Relaxed structures: P-421m BaSe3(100) on F-43m SiC(100)

3 cells of BaSe3(100) on 10 of SiC(100), with [001] along [001]; the film is strained by +2.9% and −0.8% in the plane and −0.5% along its normal. The learned potential PET-MAD placed the film on the substrate, for up to three pairs of terminations. DFT then relaxed up to 6 Å on each side of the interface, with the rest of the substrate held and the rest of the film rigid, and the same atoms of each slab alone.

The interface (21 Ba, 90 C, 63 Se and 90 Si atoms), relaxed in r2SCAN+rVV10:
264
Lattice="3.0762 3.0762 0 -15.3808 15.3808 0 0 0 60.48" pbc="T T F"
C -1.54 3.111 7.648
C -4.616 6.187 7.648
C -7.692 9.264 7.648
C -10.768 12.34 7.648
C -13.844 15.416 7.648
Si -2.814 3.08 8.806
Si -0.267 3.081 8.805
Si -5.89 6.156 8.806
Si -3.343 6.157 8.805
Si -8.966 9.232 8.806
Si -6.419 9.233 8.805
Si -12.042 12.308 8.806
Si -9.496 12.309 8.805
Si -15.118 15.384 8.806
Si -12.572 15.385 8.805
C -0.004 1.541 9.855
C -3.08 4.617 9.855
C 0.003 4.617 9.856
C -6.156 7.693 9.855
C -3.073 7.693 9.856
C -9.232 10.769 9.855
C -6.149 10.769 9.856
C -12.308 13.845 9.855
C -9.226 13.845 9.856
C -12.302 16.921 9.856
Si 1.538 1.551 10.954
Si -1.538 4.627 10.954
Si 1.539 4.606 10.956
Si -4.614 7.704 10.954
Si -1.538 7.682 10.956
Si -7.69 10.78 10.954
Si -4.614 10.758 10.956
Si -7.69 13.834 10.956
Si -10.766 13.856 10.954
Si -10.766 16.91 10.956
C -1.54 3.078 12.029
C 1.538 3.078 12.034
C -4.616 6.154 12.029
C -1.538 6.154 12.034
C -7.692 9.23 12.029
C -4.614 9.23 12.034
C -10.768 12.306 12.029
C -7.691 12.306 12.034
C -13.844 15.382 12.029
C -10.767 15.382 12.034
Si 0 0 13.126
Si -3.076 3.077 13.126
Si -0.002 3.076 13.125
Si -6.152 6.153 13.126
Si -3.078 6.153 13.125
Si -9.228 9.229 13.126
Si -6.154 9.229 13.125
Si -12.305 12.305 13.126
Si -9.23 12.305 13.125
Si -12.307 15.381 13.125
C 0 1.538 14.204
C -3.076 4.614 14.204
C 0 4.614 14.204
C -6.152 7.69 14.204
C -3.076 7.69 14.204
C -9.229 10.767 14.204
C -6.152 10.767 14.204
C -12.305 13.843 14.204
C -9.229 13.843 14.204
C -12.305 16.919 14.204
Si -1.538 1.538 15.292
Si 1.538 1.538 15.292
Si -4.614 4.614 15.292
Si -1.538 4.614 15.292
Si -7.69 7.69 15.292
Si -4.614 7.69 15.292
Si -10.767 10.767 15.292
Si -7.69 10.767 15.292
Si -13.843 13.843 15.292
Si -10.767 13.843 15.292
C -1.538 3.076 16.379
C 1.538 3.076 16.379
C -4.614 6.152 16.379
C -1.538 6.152 16.379
C -7.69 9.229 16.379
C -4.614 9.229 16.379
C -10.767 12.305 16.379
C -7.69 12.305 16.379
C -13.843 15.381 16.379
C -10.767 15.381 16.379
Si 0 0 17.467
Si -3.076 3.076 17.467
Si 0 3.076 17.467
Si -6.152 6.152 17.467
Si -3.076 6.152 17.467
Si -9.229 9.228 17.467
Si -6.152 9.228 17.467
Si -12.305 12.305 17.467
Si -9.229 12.305 17.467
Si -12.305 15.381 17.467
C 0 1.538 18.554
C -3.076 4.614 18.554
C 0 4.614 18.554
C -6.152 7.69 18.554
C -3.076 7.69 18.554
C -9.229 10.767 18.554
C -6.152 10.767 18.554
C -12.305 13.843 18.554
C -9.229 13.843 18.554
C -12.305 16.919 18.554
Si -1.538 1.538 19.642
Si 1.538 1.538 19.642
Si -4.614 4.614 19.642
Si -1.538 4.614 19.642
Si -7.69 7.69 19.642
Si -4.614 7.69 19.642
Si -10.767 10.767 19.642
Si -7.69 10.767 19.642
Si -13.843 13.843 19.642
Si -10.767 13.843 19.642
C -1.538 3.076 20.729
C 1.538 3.076 20.729
C -4.614 6.152 20.729
C -1.538 6.152 20.729
C -7.69 9.229 20.729
C -4.614 9.229 20.729
C -10.767 12.305 20.729
C -7.69 12.305 20.729
C -13.843 15.381 20.729
C -10.767 15.381 20.729
Si -3.072 3.086 21.823
Si -0.007 3.087 21.824
Si 3.066 3.085 21.805
Si -3.071 6.144 21.812
Si -6.162 9.214 21.824
Si -3.086 9.205 21.81
Si -12.291 12.316 21.819
Si -9.225 12.299 21.83
Si -6.153 12.301 21.83
Si -12.294 15.399 21.8
C -0.028 1.535 22.904
C -3.052 4.62 22.915
C 0 4.63 22.921
C -6.192 7.652 22.885
C -3.069 7.66 22.896
C -9.232 10.766 22.933
C -6.166 10.76 22.913
C -12.271 13.881 22.892
C -9.213 13.855 22.917
C -12.296 16.934 22.888
Si 1.521 1.526 23.943
Si -4.651 7.616 23.936
Si -13.805 13.907 23.946
Si -4.592 4.611 23.993
Si 1.514 4.626 24.027
Si -1.521 4.659 24.033
Si -7.682 10.75 24.028
Si -4.644 10.714 24.016
Si -7.691 13.836 24.03
Si -10.735 13.901 23.998
C 1.512 3.01 25.032
C -4.674 9.092 25.008
C -1.54 3.139 25.136
C -4.63 6.125 25.069
C -1.509 6.19 25.141
C -7.691 9.21 25.104
C -7.687 12.29 25.142
C -10.758 12.357 25.084
C -13.813 15.405 25.084
C -10.719 15.505 25.064
Si 0.021 2.851 26.149
Si -3.145 8.98 26.087
Si -12.257 12.592 26.13
Si -12.254 15.717 26.149
Si -12.327 18.305 26.108
Si -3.079 3.375 26.246
Si -3.112 6.355 26.212
Si -6.154 8.911 26.153
Si -9.195 9.368 26.247
Si -9.24 12.112 26.203
C -0.278 1.349 27.179
C -6.478 7.388 27.18
C -9.355 10.773 27.32
C -11.922 14.174 27.263
C -3.207 4.854 27.353
Se -9.759 14.01 27.648
Se 0.828 4.582 27.669
Se -5.357 10.569 27.659
Se -1.895 4.625 28.75
Se -12.835 13.891 28.961
Ba -5.454 5.922 29.583
Ba -0.189 0.48 29.884
Ba -10.175 10.681 29.903
Se -7.081 9.012 30.06
Se -12.506 15.659 30.56
Se -2.46 5.889 30.718
Se -7.445 10.939 31.344
Se -4.888 8.445 31.64
Se 0.243 3.33 31.743
Se -9.945 13.659 31.789
Se 2.167 3.261 33.187
Ba -3.011 3.476 33.154
Ba -7.863 8.341 33.208
Se -2.859 8.406 33.199
Ba -13.033 13.514 33.305
Se -8.055 13.562 33.27
Se -2.812 6.481 34.601
Se -7.939 11.608 34.601
Se -13.066 16.735 34.601
Se -0.36 3.803 35.445
Se -5.487 8.93 35.445
Se -10.614 14.057 35.445
Ba -0.272 0.769 36.839
Se -2.293 3.902 36.84
Ba -5.399 5.896 36.839
Se -7.42 9.029 36.84
Ba -10.525 11.023 36.839
Se -12.547 14.156 36.84
Se -2.341 5.835 38.234
Se -7.468 10.962 38.234
Se -12.595 16.089 38.234
Se 0.331 3.384 39.082
Se -4.796 8.511 39.082
Se -9.922 13.638 39.082
Ba -2.83 3.344 40.477
Se 2.264 3.28 40.472
Se -2.863 8.407 40.472
Ba -7.957 8.471 40.477
Se -7.99 13.534 40.472
Ba -13.084 13.598 40.477
Se -2.812 6.481 41.873
Se -7.939 11.608 41.873
Se -13.066 16.735 41.873
Se -0.36 3.803 42.717
Se -5.487 8.93 42.717
Se -10.614 14.057 42.717
Ba -0.272 0.769 44.111
Se -2.293 3.902 44.112
Ba -5.399 5.896 44.111
Se -7.42 9.029 44.112
Ba -10.525 11.023 44.111
Se -12.547 14.156 44.112
Se -2.341 5.835 45.506
Se -7.468 10.962 45.506
Se -12.595 16.089 45.506
Se 0.331 3.384 46.354
Se -4.796 8.511 46.354
Se -9.922 13.638 46.354
Se 2.283 3.297 47.688
Se -2.844 8.424 47.688
Se -7.971 13.551 47.688
Ba -2.77 3.343 47.783
Ba -7.897 8.47 47.783
Ba -13.024 13.596 47.783
Se -2.762 6.497 49.093
Se -7.889 11.624 49.093
Se -13.016 16.751 49.093
Se -0.4 3.941 50.164
Se -5.527 9.068 50.164
Se -10.654 14.195 50.164
Ba -0.168 0.747 51.156
Ba -5.295 5.874 51.156
Ba -10.422 11.001 51.156
Se -2.362 4.087 51.576
Se -7.489 9.214 51.576
Se -12.616 14.341 51.576
Se -2.463 6.052 52.863
Se -7.59 11.179 52.863
Se -12.717 16.306 52.863

The strained slab of P-421m BaSe3(100) alone (21 Ba and 63 Se atoms), relaxed in r2SCAN+rVV10:
84
Lattice="3.0762 3.0762 0 -15.3808 15.3808 0 0 0 38.4" pbc="T T F"
Se -0.125 3.684 6.843
Se -5.251 8.811 6.842
Se -10.379 13.938 6.843
Se -2.098 3.758 8.122
Se -7.224 8.884 8.121
Se -12.352 14.011 8.122
Ba -0.284 0.838 8.518
Ba -5.411 5.965 8.518
Ba -10.538 11.092 8.518
Se -2.224 5.727 9.528
Se -7.351 10.854 9.528
Se -12.478 15.981 9.528
Se 0.346 3.361 10.584
Se -4.78 8.488 10.584
Se -9.908 13.615 10.584
Ba -2.832 3.362 11.879
Ba -7.959 8.488 11.879
Ba -13.086 13.615 11.878
Se 2.279 3.298 11.977
Se -2.848 8.425 11.977
Se -7.975 13.552 11.977
Se -2.795 6.472 13.319
Se -7.922 11.599 13.319
Se -13.049 16.726 13.319
Se -0.343 3.794 14.163
Se -5.469 8.921 14.163
Se -10.596 14.048 14.163
Ba -0.254 0.76 15.557
Se -2.276 3.893 15.558
Ba -5.381 5.887 15.557
Se -7.402 9.02 15.558
Ba -10.508 11.014 15.557
Se -12.53 14.147 15.558
Se -2.324 5.826 16.952
Se -7.451 10.953 16.952
Se -12.577 16.079 16.952
Se 0.349 3.375 17.8
Se -4.778 8.502 17.8
Se -9.905 13.629 17.8
Ba -2.812 3.335 19.195
Se 2.281 3.271 19.19
Se -2.846 8.398 19.19
Ba -7.939 8.462 19.195
Se -7.973 13.525 19.19
Ba -13.066 13.589 19.195
Se -2.795 6.472 20.591
Se -7.922 11.599 20.591
Se -13.049 16.726 20.591
Se -0.343 3.794 21.435
Se -5.469 8.921 21.435
Se -10.596 14.048 21.435
Ba -0.254 0.76 22.829
Se -2.276 3.893 22.83
Ba -5.381 5.887 22.829
Se -7.402 9.02 22.83
Ba -10.508 11.014 22.829
Se -12.53 14.147 22.83
Se -2.324 5.826 24.224
Se -7.451 10.953 24.224
Se -12.577 16.079 24.224
Se 0.349 3.375 25.072
Se -4.778 8.502 25.072
Se -9.905 13.629 25.072
Se 2.301 3.288 26.406
Se -2.826 8.415 26.406
Se -7.953 13.542 26.406
Ba -2.753 3.333 26.501
Ba -7.88 8.46 26.501
Ba -13.007 13.587 26.501
Se -2.745 6.488 27.811
Se -7.872 11.615 27.811
Se -12.999 16.742 27.811
Se -0.383 3.932 28.883
Se -5.51 9.059 28.883
Se -10.636 14.186 28.883
Ba -0.151 0.738 29.874
Ba -5.278 5.865 29.874
Ba -10.405 10.992 29.874
Se -2.345 4.078 30.294
Se -7.472 9.205 30.294
Se -12.599 14.332 30.294
Se -2.446 6.043 31.581
Se -7.573 11.17 31.581
Se -12.7 16.297 31.581

The interface (21 Ba, 90 C, 63 Se and 90 Si atoms), relaxed in r2SCAN+rVV10:
264
Lattice="3.0762 3.0762 0 -15.3808 15.3808 0 0 0 60.48" pbc="T T F"
Si 1.528 1.548 6.977
Si -1.548 4.625 6.977
Si -4.624 7.701 6.977
Si -7.7 10.777 6.977
Si -10.776 13.853 6.977
C 1.538 2.413 8.62
C -1.538 3.746 8.617
C -1.538 5.489 8.62
C -4.614 6.822 8.617
C -4.614 8.565 8.62
C -7.69 9.898 8.617
C -7.691 11.641 8.62
C -10.766 12.974 8.617
C -10.767 14.717 8.62
C -13.842 16.051 8.617
Si 0 0.004 9.557
Si -3.076 3.081 9.557
Si -0.002 3.078 9.557
Si -6.152 6.157 9.557
Si -3.078 6.155 9.557
Si -9.229 9.233 9.557
Si -6.154 9.231 9.557
Si -12.305 12.309 9.557
Si -9.23 12.307 9.557
Si -12.306 15.383 9.557
C -0.082 1.541 10.663
C -3.158 4.617 10.663
C 0.082 4.617 10.662
C -6.234 7.693 10.663
C -2.994 7.693 10.662
C -9.31 10.769 10.663
C -6.071 10.769 10.662
C -12.387 13.846 10.663
C -9.147 13.845 10.662
C -12.223 16.922 10.662
Si 1.538 1.541 11.724
Si -1.539 4.617 11.724
Si -4.615 7.693 11.724
Si -7.691 10.769 11.724
Si -10.767 13.845 11.724
Si -1.538 1.54 11.794
Si -4.615 4.616 11.794
Si -7.691 7.692 11.794
Si -10.767 10.768 11.794
Si -13.843 13.845 11.794
C -1.538 3.093 12.844
C 1.538 3.063 12.844
C -1.539 6.139 12.844
C -4.615 6.169 12.844
C -7.691 9.245 12.844
C -4.615 9.215 12.844
C -10.767 12.321 12.844
C -7.691 12.292 12.844
C -13.843 15.398 12.844
C -10.767 15.368 12.844
Si 0 0 13.93
Si -3.076 3.076 13.93
Si 0 3.076 13.93
Si -6.152 6.152 13.93
Si -3.076 6.152 13.93
Si -9.229 9.228 13.93
Si -6.152 9.228 13.93
Si -12.305 12.305 13.93
Si -9.229 12.305 13.93
Si -12.305 15.381 13.93
C 0 1.538 15.017
C -3.076 4.614 15.017
C 0 4.614 15.017
C -6.152 7.69 15.017
C -3.076 7.69 15.017
C -9.229 10.767 15.017
C -6.152 10.767 15.017
C -12.305 13.843 15.017
C -9.229 13.843 15.017
C -12.305 16.919 15.017
Si -1.538 1.538 16.105
Si 1.538 1.538 16.105
Si -4.614 4.614 16.105
Si -1.538 4.614 16.105
Si -7.69 7.69 16.105
Si -4.614 7.69 16.105
Si -10.767 10.767 16.105
Si -7.69 10.767 16.105
Si -13.843 13.843 16.105
Si -10.767 13.843 16.105
C -1.538 3.076 17.192
C 1.538 3.076 17.192
C -4.614 6.152 17.192
C -1.538 6.152 17.192
C -7.69 9.229 17.192
C -4.614 9.229 17.192
C -10.767 12.305 17.192
C -7.69 12.305 17.192
C -13.843 15.381 17.192
C -10.767 15.381 17.192
Si 0 0 18.28
Si -3.076 3.076 18.28
Si 0 3.076 18.28
Si -6.152 6.152 18.28
Si -3.076 6.152 18.28
Si -9.229 9.228 18.28
Si -6.152 9.228 18.28
Si -12.305 12.305 18.28
Si -9.229 12.305 18.28
Si -12.305 15.381 18.28
C 0 1.538 19.367
C -3.076 4.614 19.367
C 0 4.614 19.367
C -6.152 7.69 19.367
C -3.076 7.69 19.367
C -9.229 10.767 19.367
C -6.152 10.767 19.367
C -12.305 13.843 19.367
C -9.229 13.843 19.367
C -12.305 16.919 19.367
Si -1.538 1.538 20.455
Si 1.538 1.538 20.455
Si -4.614 4.614 20.455
Si -1.538 4.614 20.455
Si -7.69 7.69 20.455
Si -4.614 7.69 20.455
Si -10.767 10.767 20.455
Si -7.69 10.767 20.455
Si -13.843 13.843 20.455
Si -10.767 13.843 20.455
C 1.536 3.084 21.547
C -4.611 6.146 21.539
C -7.684 9.237 21.534
C -4.628 9.22 21.532
C -10.754 12.295 21.548
C -7.701 12.314 21.548
C -13.83 15.391 21.537
C -10.769 15.371 21.536
C -1.528 3.069 21.557
C -1.549 6.151 21.555
Si 0.014 0.027 22.612
Si -0.001 6.131 22.63
Si -6.158 9.238 22.634
Si -3.088 9.212 22.594
Si -9.226 9.262 22.61
Si -9.226 15.342 22.614
Si -12.295 15.372 22.635
Si 0.013 3.07 22.666
Si -3.092 6.151 22.651
Si -9.228 12.304 22.677
C -3.086 4.58 23.714
C -6.182 7.623 23.675
C -3.119 7.725 23.74
C -6.128 10.839 23.677
C -12.316 13.767 23.68
C -12.265 16.983 23.679
C 0.037 1.515 23.766
C -0.003 4.618 23.758
C -9.203 10.741 23.757
C -9.244 13.864 23.769
Si -7.697 7.707 24.805
Si -4.717 7.713 24.823
Si -1.55 7.7 24.804
Si -7.612 10.796 24.824
Si -13.824 13.835 24.801
Si -10.84 13.804 24.842
Si -13.734 16.927 24.825
Si -1.523 1.523 24.867
Si -1.57 4.577 24.855
Si -7.68 13.831 24.883
C -7.006 9.217 25.734
C -13.137 15.357 25.737
C -11.458 15.392 25.739
C -4.48 6.154 25.821
C -1.733 6.151 25.849
C -5.319 9.257 25.761
C -1.563 3.065 25.945
C 1.569 3.054 25.915
C -10.704 12.307 25.903
C -7.692 12.277 25.932
Si 0.012 3.003 26.723
Si -3.13 6.345 26.931
Si -9.211 12.283 26.874
Si -6.204 9.624 27.345
Si -12.286 15.496 27.363
Se 0.674 2.616 28.865
Se -3.484 7.227 28.854
Se -9.246 12.288 29.056
Ba -6.109 12.212 29.935
Ba -14.502 14.734 30.212
Se -1.25 2.482 30.387
Se -6.436 7.308 30.519
Se -12.255 12.438 30.565
Ba -4.078 4.553 30.687
Se -11.419 14.511 31.484
Se -6.378 9.327 31.667
Se -1.086 4.353 31.819
Se -8.64 12.049 32.412
Se 1.536 1.863 32.474
Se -3.625 7.069 32.616
Ba -6.842 7.031 33.903
Ba -11.825 11.991 33.871
Se -6.787 12.046 33.885
Se -11.915 17.173 33.894
Ba -1.596 1.811 33.987
Se -1.676 6.978 33.998
Se -1.611 5.009 35.316
Se -6.738 10.136 35.316
Se -11.865 15.263 35.316
Se 0.841 2.33 36.16
Se -4.286 7.457 36.16
Se -9.413 12.584 36.16
Se -1.092 2.43 37.555
Ba -4.197 4.423 37.554
Se -6.219 7.557 37.555
Ba -9.324 9.55 37.554
Se -11.346 12.684 37.555
Ba -14.451 14.677 37.554
Se -1.14 4.362 38.949
Se -6.267 9.489 38.949
Se -11.394 14.616 38.949
Se 1.532 1.912 39.797
Se -3.595 7.038 39.797
Se -8.722 12.165 39.797
Ba -1.629 1.872 41.192
Se -1.662 6.934 41.187
Ba -6.756 6.999 41.192
Ba -11.883 12.126 41.192
Se -6.789 12.061 41.187
Se -11.916 17.188 41.187
Se -1.611 5.009 42.588
Se -6.738 10.136 42.588
Se -11.865 15.263 42.588
Se 0.841 2.33 43.432
Se -4.286 7.457 43.432
Se -9.413 12.584 43.432
Se -1.092 2.43 44.827
Ba -4.197 4.423 44.826
Se -6.219 7.557 44.827
Ba -9.324 9.55 44.826
Se -11.346 12.684 44.827
Ba -14.451 14.677 44.826
Se -1.14 4.362 46.221
Se -6.267 9.489 46.221
Se -11.394 14.616 46.221
Se 1.532 1.912 47.069
Se -3.595 7.038 47.069
Se -8.722 12.165 47.069
Se -1.643 6.952 48.403
Se -6.769 12.078 48.403
Se -11.897 17.205 48.403
Ba -1.569 1.87 48.498
Ba -6.696 6.997 48.498
Ba -11.823 12.124 48.498
Se -1.561 5.025 49.808
Se -6.688 10.151 49.808
Se -11.815 15.278 49.808
Se 0.801 2.468 50.879
Se -4.326 7.595 50.879
Se -9.453 12.722 50.879
Ba -4.094 4.401 51.871
Ba -9.221 9.528 51.871
Ba -14.348 14.655 51.871
Se -1.161 2.614 52.291
Se -6.288 7.741 52.291
Se -11.415 12.868 52.291
Se -1.262 4.579 53.578
Se -6.389 9.706 53.578
Se -11.516 14.833 53.578
